Relaxed crystal structures

NiCN2 (P63/mmc), relaxed in PBE:
{"group": "P6_3/mmc", "cell": {"a": 3.141, "c": 9.231}, "sites": [["Ni", "2a", 0, 0, 0], ["C", "2c", "1/3", "2/3", 0.25], ["N", "4f", "1/3", "2/3", 0.116]]}

MgNiN (P42/mmc), relaxed in PBE:
{"group": "P4_2/mmc", "cell": {"a": 3.493, "c": 6.021}, "sites": [["Mg", "2e", 0, 0, 0.25], ["Ni", "2b", 0.5, 0.5, 0], ["N", "2c", 0, 0.5, 0]]}

Ni2Be5N2 (Immm), relaxed in PBE:
{"group": "Immm", "cell": {"a": 3.03, "b": 2.645, "c": 18.479}, "sites": [["Be", "2a", 0, 0, 0], ["Ni", "4i", 0, 0, 0.4335], ["Be", "4i", 0, 0, 0.1369], ["N", "4j", 0.5, 0, 0.2999], ["Be", "4i", 0, 0, 0.2603]]}

NiWN2 (Cmcm), relaxed in PBE:
{"group": "Cmcm", "cell": {"a": 2.913, "b": 4.999, "c": 10.588}, "sites": [["Ni", "4a", 0, 0, 0], ["W", "4c", 0, 0.0205, 0.25], ["N", "8f", 0, 0.3138, 0.6288]]}

NiWN2 (P-6m2), relaxed in PBE:
{"group": "P-6m2", "cell": {"a": 2.928, "c": 6.053}, "sites": [["Ni", "1b", 0, 0, 0.5], ["W", "1c", "1/3", "2/3", 0], ["N", "2g", 0, 0, 0.1976]]}

BeNiAlN2 (R3m), relaxed in PBE:
{"group": "R3m", "cell": {"a": 3.015, "c": 18.867}, "sites": [["Ni", "3a", 0, 0, 0], ["N", "3a", 0, 0, 0.1012], ["Al", "3a", 0, 0, 0.2035], ["N", "3a", 0, 0, 0.9005], ["Be", "3a", 0, 0, 0.7596]]}

Be4Ni2N3 (P-3m1), relaxed in PBE:
{"group": "P-3m1", "cell": {"a": 2.823, "c": 10.677}, "sites": [["N", "1a", 0, 0, 0], ["Be", "2d", "1/3", "2/3", 0.0722], ["N", "2d", "1/3", "2/3", 0.2315], ["Be", "2c", 0, 0, 0.2362], ["Ni", "2d", "1/3", "2/3", 0.4152]]}

Be2NiN2 (P-3m1), relaxed in PBE:
{"group": "P-3m1", "cell": {"a": 2.883, "c": 10.94}, "sites": [["N", "1a", 0, 0, 0], ["Be", "2d", "1/3", "2/3", 0.0698], ["N", "2d", "1/3", "2/3", 0.2235], ["Be", "2c", 0, 0, 0.2244], ["Ni", "2d", "1/3", "2/3", 0.4057], ["N", "1b", 0, 0, 0.5]]}

MgNiBN (P4/nmm), relaxed in PBE:
{"group": "P4/nmm", "origin": 2, "cell": {"a": 3.329, "c": 7.356}, "sites": [["Ni", "2a", 0.75, 0.25, 0], ["B", "2c", 0.25, 0.25, 0.1672], ["N", "2c", 0.25, 0.25, 0.3559], ["Mg", "2c", 0.25, 0.25, 0.6432]]}

ScNiBeN (P4/nmm), relaxed in PBE:
{"group": "P4/nmm", "origin": 2, "cell": {"a": 3.309, "c": 8.052}, "sites": [["Ni", "2a", 0.75, 0.25, 0], ["Be", "2c", 0.25, 0.25, 0.1752], ["N", "2c", 0.25, 0.25, 0.375], ["Sc", "2c", 0.25, 0.25, 0.6385]]}
